Relaxed structures from a DFT study of a stack of α-In2Se3 (fourfold side down), α-In2Se3 (fourfold side down) and α-In2Se3 (fourfold side up) (bottom to top) in AbBcA CaAbC BaCcB stacking; sites lettered from the bottom, anions in capitals

They can include metastable forms, forms that only their symmetry keeps from distorting, and reference structures, such as a clean host or a free molecule. Many lattices were held, and may come from another functional.

A free-standing sheet (6 In and 9 Se atoms), relaxed in r2SCAN+rVV10:
15
Lattice="3.4881 -2.0138 0 3.4881 2.0138 0 0 0 41" pbc="T T F"
Se 0 0 7.261
In 2.325 0 8.503
Se 2.325 0 11.015
In 4.651 0 12.696
Se 0 0 14.013
Se 4.651 0 17.152
In 0 0 18.39
Se 0 0 20.904
In 2.325 0 22.583
Se 4.651 0 23.901
Se 2.325 0 26.962
In 0 0 28.276
Se 4.651 0 29.962
In 4.651 0 32.472
Se 2.325 0 33.716

A free-standing sheet (6 In and 9 Se atoms), relaxed in rev-vdW-DF2:
15
Lattice="3.5131 -2.0283 0 3.5131 2.0283 0 0 0 41" pbc="T T F"
Se 0 0 7.266
In 2.342 0 8.527
Se 2.342 0 11.072
In 4.684 0 12.745
Se 0 0 14.09
Se 4.684 0 17.132
In 0 0 18.391
Se 0 0 20.939
In 2.342 0 22.61
Se 4.684 0 23.96
Se 2.342 0 26.867
In 0 0 28.206
Se 4.684 0 29.89
In 4.684 0 32.43
Se 2.342 0 33.697

A free-standing sheet (6 In and 9 Se atoms), relaxed in optB86b-vdW:
15
Lattice="3.505 -2.0236 0 3.505 2.0236 0 0 0 41" pbc="T T F"
Se 0 0 7.262
In 2.337 0 8.526
Se 2.337 0 11.068
In 4.673 0 12.742
Se 0 0 14.089
Se 4.673 0 17.127
In 0 0 18.39
Se 0 0 20.935
In 2.337 0 22.607
Se 4.673 0 23.958
Se 2.337 0 26.871
In 0 0 28.213
Se 4.673 0 29.897
In 4.673 0 32.435
Se 2.337 0 33.705

A free-standing sheet (6 In and 9 Se atoms), relaxed in LDA:
15
Lattice="3.4482 -1.9908 0 3.4482 1.9908 0 0 0 41" pbc="T T F"
Se 0 0 7.577
In 2.299 0 8.816
Se 2.299 0 11.321
In 4.598 0 12.957
Se 0 0 14.284
Se 4.598 0 17.195
In 0 0 18.436
Se 0 0 20.945
In 2.299 0 22.577
Se 4.598 0 23.909
Se 2.299 0 26.668
In 0 0 27.99
Se 4.598 0 29.635
In 4.598 0 32.135
Se 2.299 0 33.38
